Relaxed crystal structures

MgSiO3 (P21/c), relaxed in r2SCAN+rVV10:
{"group": "P2_1/c", "cell": {"a": 9.358, "b": 8.772, "c": 5.149, "beta": 103.44}, "sites": [["Mg", "4e", 0.2436, 0.0136, 0.4557], ["Mg", "4e", 0.2486, 0.6544, 0.4637], ["Si", "4e", 0.0542, 0.1629, 0.8272], ["Si", "4e", 0.4569, 0.1586, 0.253], ["O", "4e", 0.1068, 0.1915, 0.1584], ["O", "4e", 0.1235, 0.6608, 0.7456], ["O", "4e", 0.1343, 0.0174, 0.7438], ["O", "4e", 0.366, 0.6603, 0.1782], ["O", "4e", 0.3774, 0.502, 0.6969], ["O", "4e", 0.3932, 0.2178, 0.512]]}

SiO2 (I-43m), relaxed in r2SCAN+rVV10:
{"group": "I-43m", "cell": {"a": 8.709}, "sites": [["Si", "12d", 0.25, 0.5, 0], ["O", "24g", 0.1445, 0.1445, 0.4531]]}

SiO2 (C2/m), relaxed in r2SCAN+rVV10:
{"group": "C2/m", "cell": {"a": 13.457, "b": 13.495, "c": 7.456, "beta": 106.22}, "sites": [["Si", "8j", 0.1101, 0.1152, 0.4799], ["Si", "8j", 0.2648, 0.1108, 0.8873], ["Si", "8j", 0.1186, 0.197, 0.1028], ["O", "4i", 0.1007, 0, 0.4173], ["O", "4h", 0, 0.1533, 0.5], ["O", "8j", 0.1974, 0.1292, 0.6748], ["O", "8j", 0.142, 0.1805, 0.3246], ["O", "4i", 0.3113, 0, 0.9118], ["O", "8j", 0.1927, 0.1248, 0.0256], ["O", "8j", 0.3594, 0.1887, 0.9382], ["O", "4g", 0, 0.1701, 0]]}

SiO2 (Cmc21), relaxed in r2SCAN+rVV10:
{"group": "Cmc2_1", "cell": {"a": 13.825, "b": 17.339, "c": 4.971}, "sites": [["Si", "8b", 0.293, 0.0481, 0.26], ["Si", "8b", 0.2053, 0.2113, 0.1584], ["Si", "4a", 0, 0.2765, 0.2916], ["Si", "4a", 0, 0.3798, 0.7904], ["O", "4a", 0, 0.304, 0.6015], ["O", "4a", 0, 0.3524, 0.1013], ["O", "8b", 0.269, 0.0242, 0.5663], ["O", "8b", 0.2231, 0.2411, 0.8549], ["O", "8b", 0.094, 0.2245, 0.237], ["O", "8b", 0.2272, 0.1206, 0.177], ["O", "8b", 0.4062, 0.0686, 0.2281]]}

SiO2 (Cmc21), relaxed in r2SCAN+rVV10:
{"group": "Cmc2_1", "cell": {"a": 7.505, "b": 15.512, "c": 4.953}, "sites": [["Si", "8b", 0.2943, 0.1959, 0.26], ["Si", "4a", 0, 0.0569, 0.249], ["O", "4a", 0, 0.0281, 0.5619], ["O", "8b", 0.1758, 0.1129, 0.1854], ["O", "4a", 0, 0.6707, 0.2167], ["O", "8b", 0.2594, 0.2235, 0.5699]]}

SiO2 (P2), relaxed in r2SCAN+rVV10:
{"group": "P2", "cell": {"a": 8.337, "b": 5.048, "c": 10.254, "beta": 111.61}, "sites": [["Si", "2e", 0.6741, 0.5637, 0.883], ["Si", "2e", 0.8528, 0.0638, 0.8463], ["Si", "2e", 0.7238, 0.56, 0.1989], ["Si", "2e", 0.922, 0.0543, 0.3351], ["O", "1a", 0, 0.0347, 0], ["O", "1b", 0, -0.0035, 0.5], ["O", "2e", 0.0704, -0.0007, 0.2726], ["O", "2e", 0.7535, 0.5405, 0.0521], ["O", "2e", 0.4728, 0.4876, 0.8246], ["O", "2e", 0.7769, 0.3608, 0.821], ["O", "2e", 0.6986, 0.8598, 0.8343], ["O", "2e", 0.8537, 0.356, 0.308], ["O", "2e", 0.762, 0.8572, 0.2597]]}

SiO2 (R-3), relaxed in r2SCAN+rVV10:
{"group": "R-3", "cell": {"a": 12.355, "c": 6.756}, "sites": [["Si", "18f", 0.0248, 0.2508, 0.5479], ["O", "18f", 0.1385, 0.2238, 0.5785], ["O", "18f", 0.0735, 0.3806, 0.4297]]}
